Computed properties of Cs2MgPbSe4 (I-42m)

This crystal was built from Cs2MgSnTe4 (I-42m; itself a constructed crystal) by replacing Sn by Pb, then replacing Te by Se.

Our DFT code relaxed the cell in HSE06, with our DFT code's soft PAW datasets, plane waves to 420 eV, Gaussian smearing of 0.02 eV. A copy was also relaxed with r2SCAN (our DFT code) and LDA+SOC (our DFT code).

Computing times, on virtual CPUs of a shared AMD EPYC server
Method | k-points | One run
HSE06 (our DFT code) | 4×4×4 | 1.8 min on 2 CPUs
r2SCAN (our DFT code) | 4×4×4 | 50 s on 1 CPU
LDA+SOC (our DFT code) | 4×4×4 | 48 s on 1 CPU
r2SCAN+rVV10 (our DFT code) | 4×4×4 | 36 s on 1 CPU
MS-B86bl (VASP) | 4×4×4 | not given
DD-r2SCANH (VASP) | 2×2×2 | not given
One run is the wall time to compute the 8-atom cell from scratch, at fixed geometry with those k-points, plus any analysis of its bands, orbitals and charges, which differs between methods. One run of DD-r2SCANH (VASP) leaves out the run for its permittivity.

{"space_group": "I-42m (No. 121)", "abc_angstrom": [8.78, 8.78, 7.169], "angles": [90, 90, 90], "sites": [["Mg", "2a", 0, 0, 0], ["Pb", "2b", 0, 0, 0.5], ["Se", "8i", 0.3436, 0.3436, 0.2486], ["Cs", "4c", 0, 0.5, 0]]}

Mg has 4 Se at 2.65 Å; Pb has 4 Se at 2.64 Å.

Property | Method and value
Band gap (eV) | HSE06 gives 2.10, r2SCAN gives 1.44, LDA+SOC gives 0.91
Formation energy (eV/atom) | HSE06 gives −0.979, r2SCAN gives −1.068, LDA+SOC gives −0.882
Volume per atom (Å³) | HSE06 gives 34.53, r2SCAN gives 34.13, LDA+SOC gives 30.67
Harmonic-mean electron mass (m_e) | r2SCAN gives 1.419
Harmonic-mean hole mass (m_e) | r2SCAN gives 0.69, LDA+SOC gives 0.44

Local-orbital PBEsol+D3 in the program SIESTA disagrees on the harmonic-mean electron mass, giving 0.747 m_e. The hybrid DD-r2SCANH in the program VASP disagrees on the band gap, giving 2.69 eV.

At 0 K, HSE06 finds no imaginary vibration at the zone centre.